Relaxed structures: Fm-3m ZrN(100) on I4/mmm Ba2SnO4(001)

8 cells of ZrN(100) on 5 of Ba2SnO4(001), with [010] along [2-10]; the film is strained by +1.1% and +1.1% in the plane and −0.1% along its normal. The learned potential PET-MAD placed the film on the substrate, for up to three pairs of terminations. DFT then relaxed up to 6 Å on each side of the interface, with the rest of the substrate held and the rest of the film rigid, and the same atoms of each slab alone.

The interface (30 Ba, 48 N, 60 O, 15 Sn and 48 Zr atoms), relaxed in r2SCAN+rVV10:
201
Lattice="4.1438 8.2876 0 -8.2876 4.1438 0 0 0 46.08" pbc="T T F"
O -0.004 0.004 7.095
O -4.148 4.147 7.095
O -0.004 4.147 7.095
O -4.148 8.291 7.095
O -0.004 8.291 7.095
Ba -2.071 2.072 7.193
Ba -6.215 6.216 7.193
Ba -2.071 6.216 7.193
Ba 2.072 6.216 7.193
Ba -2.071 10.36 7.193
Sn -0.004 0.001 9.135
O -4.146 2.074 9.138
O -0.002 2.074 9.138
O -6.219 4.144 9.137
Sn -4.148 4.145 9.135
O -2.075 4.144 9.137
Sn -0.004 4.145 9.135
O 2.069 4.144 9.137
O -4.146 6.217 9.138
O -0.002 6.217 9.138
Sn -4.148 8.289 9.135
O -2.075 8.288 9.137
Sn -0.004 8.289 9.135
O 2.069 8.288 9.137
O -4.146 10.361 9.138
Ba -2.076 2.071 11.08
Ba -6.22 6.215 11.08
Ba -2.076 6.215 11.08
Ba 2.068 6.215 11.08
Ba -2.076 10.359 11.08
O -0.001 0.005 11.204
O -4.145 4.149 11.204
O -0.001 4.149 11.204
O -4.145 8.292 11.204
O -0.001 8.292 11.204
O -2.072 2.072 13.7
O -6.216 6.216 13.7
O -2.072 6.216 13.7
O 2.072 6.216 13.7
O -2.072 10.359 13.7
Ba 0 0 13.825
Ba -4.144 4.144 13.825
Ba 0 4.144 13.825
Ba -4.144 8.288 13.825
Ba 0 8.288 13.825
O -4.144 2.072 15.771
Sn -2.072 2.072 15.771
O 0 2.072 15.771
O -6.216 4.144 15.771
O -2.072 4.144 15.771
O 2.072 4.144 15.771
Sn -6.216 6.216 15.771
O -4.144 6.216 15.771
Sn -2.072 6.216 15.771
O 0 6.216 15.771
Sn 2.072 6.216 15.771
O -2.072 8.288 15.771
O 2.072 8.288 15.771
O -4.144 10.359 15.771
Sn -2.072 10.359 15.771
Ba 0 0 17.717
Ba -4.144 4.144 17.717
Ba 0 4.144 17.717
Ba -4.144 8.288 17.717
Ba 0 8.288 17.717
O -2.072 2.072 17.842
O -6.216 6.216 17.842
O -2.072 6.216 17.842
O 2.072 6.216 17.842
O -2.072 10.359 17.842
O -4.134 8.283 20.262
O 0.002 8.288 20.341
O 4.132 8.29 20.264
O -0.038 4.115 20.376
O -4.108 4.173 20.376
Ba -2.098 2.114 20.485
Ba -6.217 6.215 20.462
Ba -2.046 6.171 20.485
Ba 2.003 6.207 20.467
Ba -2.004 10.369 20.467
Sn -4.126 8.289 22.29
Sn 4.125 8.284 22.293
O -4.136 2.087 22.434
O -6.212 4.209 22.422
O -0.007 6.202 22.436
O -6.22 8.222 22.419
O -2.051 8.284 22.435
Sn -0.001 8.289 22.441
O 2.05 8.29 22.443
O -0.036 2.042 22.532
O -2.074 4.142 22.545
Sn -0.013 4.124 22.497
Sn -4.132 4.162 22.497
O -4.108 6.244 22.53
O -4.146 10.358 22.544
Ba -2.172 1.958 24.429
Ba 2.085 6.123 24.408
Ba -6.208 6.215 24.37
Ba -1.977 6.341 24.432
Ba -2.095 10.445 24.415
O 0.15 4.119 24.546
O -4.296 4.166 24.55
O -0.003 8.296 24.512
O 3.747 7.98 25.313
O -3.713 8.522 25.308
Zr -3.665 8.678 27.247
Zr 3.69 7.817 27.25
N 0.572 1.557 27.546
N 2.566 5.675 27.47
N -4.686 6.649 27.545
N -1.556 7.697 27.549
N -2.537 10.815 27.469
N -3.588 3.544 27.587
N -0.526 4.652 27.595
N 1.584 8.789 27.553
Zr 1.477 3.615 27.67
Zr -5.589 4.589 27.661
Zr 0.505 6.719 27.681
Zr -0.475 9.76 27.672
Zr -1.54 2.595 27.754
Zr -2.572 5.605 27.751
N 3.657 7.736 29.731
N -3.628 8.754 29.73
N 1.563 3.59 29.786
N -5.676 4.612 29.781
N -2.584 5.648 29.848
Zr 2.687 5.694 29.84
N 0.524 6.704 29.789
N -0.493 9.784 29.784
Zr -2.654 10.797 29.837
Zr 0.547 1.441 29.871
N -1.53 2.552 29.85
Zr -3.645 3.557 29.896
Zr -0.474 4.644 29.899
Zr -4.657 6.757 29.87
Zr -1.608 7.774 29.873
Zr 1.636 8.715 29.874
N 0.533 1.511 32.11
Zr -1.539 2.547 32.11
N -3.611 3.583 32.11
Zr 1.569 3.583 32.11
Zr -5.683 4.619 32.11
N -0.503 4.619 32.11
Zr -2.575 5.655 32.11
N 2.605 5.655 32.11
N -4.647 6.69 32.11
Zr 0.533 6.69 32.11
N -1.539 7.726 32.11
Zr 3.641 7.726 32.11
Zr -3.611 8.762 32.11
N 1.569 8.762 32.11
Zr -0.503 9.798 32.11
N -2.575 10.834 32.11
Zr 0.533 1.511 34.397
N -1.539 2.547 34.397
Zr -3.611 3.583 34.397
N 1.569 3.583 34.397
N -5.683 4.619 34.397
Zr -0.503 4.619 34.397
N -2.575 5.655 34.397
Zr 2.605 5.655 34.397
Zr -4.647 6.69 34.397
N 0.533 6.69 34.397
Zr -1.539 7.726 34.397
N 3.641 7.726 34.397
N -3.611 8.762 34.397
Zr 1.569 8.762 34.397
N -0.503 9.798 34.397
Zr -2.575 10.834 34.397
N 0.534 1.511 36.699
Zr -1.539 2.546 36.666
N -3.61 3.583 36.699
Zr 1.569 3.582 36.666
Zr -5.683 4.618 36.666
N -0.502 4.618 36.699
Zr -2.575 5.654 36.666
N 2.606 5.654 36.699
N -4.646 6.69 36.699
Zr 0.533 6.69 36.666
N -1.538 7.726 36.699
Zr 3.641 7.726 36.666
Zr -3.611 8.762 36.666
N 1.57 8.762 36.699
Zr -0.503 9.798 36.666
N -2.574 10.834 36.699
Zr 0.534 1.512 38.841
Zr -3.609 3.584 38.841
Zr -0.501 4.62 38.841
Zr 2.606 5.656 38.841
Zr -4.645 6.692 38.841
Zr -1.538 7.727 38.841
Zr 1.57 8.764 38.841
Zr -2.573 10.835 38.841
N -1.535 2.549 39.033
N 1.573 3.585 39.033
N -5.679 4.621 39.033
N -2.571 5.656 39.033
N 0.537 6.692 39.033
N 3.644 7.728 39.033
N -3.607 8.764 39.033
N -0.499 9.8 39.033

The strained slab of Fm-3m ZrN(100) alone (48 N and 48 Zr atoms), relaxed in r2SCAN+rVV10:
96
Lattice="4.1438 8.2876 0 -8.2876 4.1438 0 0 0 25.6" pbc="T T F"
N 0.531 1.51 7.071
N -3.613 3.582 7.071
N -0.505 4.618 7.071
N 2.603 5.654 7.071
N -4.649 6.69 7.071
N -1.541 7.725 7.071
N 1.567 8.761 7.071
N -2.577 10.833 7.071
Zr -1.541 2.545 7.23
Zr 1.567 3.582 7.23
Zr -5.685 4.618 7.23
Zr -2.577 5.653 7.23
Zr 0.531 6.69 7.23
Zr 3.639 7.725 7.23
Zr -3.613 8.761 7.23
Zr -0.505 9.798 7.23
Zr 0.531 1.51 9.424
N -1.541 2.546 9.365
Zr -3.613 3.582 9.424
N 1.567 3.582 9.365
N -5.685 4.618 9.365
Zr -0.505 4.618 9.424
N -2.577 5.654 9.365
Zr 2.602 5.654 9.424
Zr -4.649 6.689 9.424
N 0.531 6.69 9.365
Zr -1.541 7.725 9.424
N 3.639 7.726 9.365
N -3.613 8.762 9.365
Zr 1.567 8.762 9.424
N -0.505 9.798 9.365
Zr -2.577 10.834 9.424
N 0.531 1.51 11.657
Zr -1.541 2.546 11.657
N -3.613 3.582 11.657
Zr 1.567 3.582 11.657
Zr -5.685 4.618 11.657
N -0.505 4.618 11.657
Zr -2.577 5.654 11.657
N 2.603 5.654 11.657
N -4.649 6.69 11.657
Zr 0.531 6.69 11.657
N -1.541 7.726 11.657
Zr 3.639 7.726 11.657
Zr -3.613 8.762 11.657
N 1.567 8.762 11.657
Zr -0.505 9.798 11.657
N -2.577 10.833 11.657
Zr 0.531 1.51 13.944
N -1.541 2.546 13.944
Zr -3.613 3.582 13.944
N 1.567 3.582 13.944
N -5.685 4.618 13.944
Zr -0.505 4.618 13.944
N -2.577 5.654 13.944
Zr 2.603 5.654 13.944
Zr -4.649 6.69 13.944
N 0.531 6.69 13.944
Zr -1.541 7.726 13.944
N 3.639 7.726 13.944
N -3.613 8.762 13.944
Zr 1.567 8.762 13.944
N -0.505 9.798 13.944
Zr -2.577 10.833 13.944
N 0.532 1.51 16.245
Zr -1.541 2.545 16.212
N -3.612 3.582 16.245
Zr 1.567 3.581 16.212
Zr -5.685 4.617 16.212
N -0.504 4.618 16.245
Zr -2.577 5.653 16.212
N 2.604 5.654 16.245
N -4.648 6.69 16.245
Zr 0.531 6.689 16.212
N -1.54 7.725 16.245
Zr 3.638 7.725 16.212
Zr -3.613 8.761 16.212
N 1.568 8.761 16.245
Zr -0.505 9.797 16.212
N -2.576 10.833 16.245
Zr 0.532 1.511 18.387
Zr -3.612 3.583 18.387
Zr -0.504 4.619 18.387
Zr 2.604 5.655 18.387
Zr -4.648 6.691 18.387
Zr -1.54 7.727 18.387
Zr 1.568 8.763 18.387
Zr -2.576 10.835 18.387
N -1.538 2.548 18.579
N 1.57 3.584 18.579
N -5.682 4.62 18.579
N -2.574 5.656 18.579
N 0.534 6.692 18.579
N 3.642 7.728 18.579
N -3.61 8.764 18.579
N -0.502 9.8 18.579
